Relaxed structures from a DFT study of the 180° domain wall on (010) in polar orthorhombic (Pca21) ZrO2

They can include metastable forms and reference structures, such as a clean host or a free molecule. Learned potentials proposed many of the starting structures, and made any amorphous part.

The unit cell (ZrO2), relaxed in r2SCAN+rVV10:
{"group": "Pca2_1", "cell": {"a": 5.351, "b": 5.06, "c": 5.062}, "sites": [["O", "4a", 0.1331, 0.5686, 0.6361], ["O", "4a", 0.228, 0.0365, 0.2469], ["Zr", "4a", 0.0312, 0.7667, 0.997]]}

The unit cell (ZrO2), relaxed in LDA:
{"group": "Pca2_1", "cell": {"a": 5.291, "b": 5.016, "c": 5.006}, "sites": [["O", "4a", 0.1325, 0.5709, 0.6351], ["O", "4a", 0.2317, 0.0386, 0.2464], ["Zr", "4a", 0.032, 0.7676, 0.9985]]}

The unit cell (ZrO2), relaxed in HSE06:
{"group": "Pca2_1", "cell": {"a": 5.346, "b": 5.057, "c": 5.066}, "sites": [["O", "4a", 0.1364, 0.5636, 0.6412], ["O", "4a", 0.2235, 0.0324, 0.2451], ["Zr", "4a", 0.0313, 0.7655, 0.9937]]}

The unit cell (ZrO2), relaxed in r2SCAN:
{"group": "Pca2_1", "cell": {"a": 5.365, "b": 5.072, "c": 5.079}, "sites": [["O", "4a", 0.135, 0.5655, 0.6391], ["O", "4a", 0.2248, 0.0342, 0.2456], ["Zr", "4a", 0.031, 0.766, 0.9952]]}

The unit cell (ZrO2), relaxed in PBEsol:
{"group": "Pca2_1", "cell": {"a": 5.335, "b": 5.05, "c": 5.049}, "sites": [["O", "4a", 0.1336, 0.5684, 0.6371], ["O", "4a", 0.2284, 0.0367, 0.2457], ["Zr", "4a", 0.0317, 0.7669, 0.9972]]}
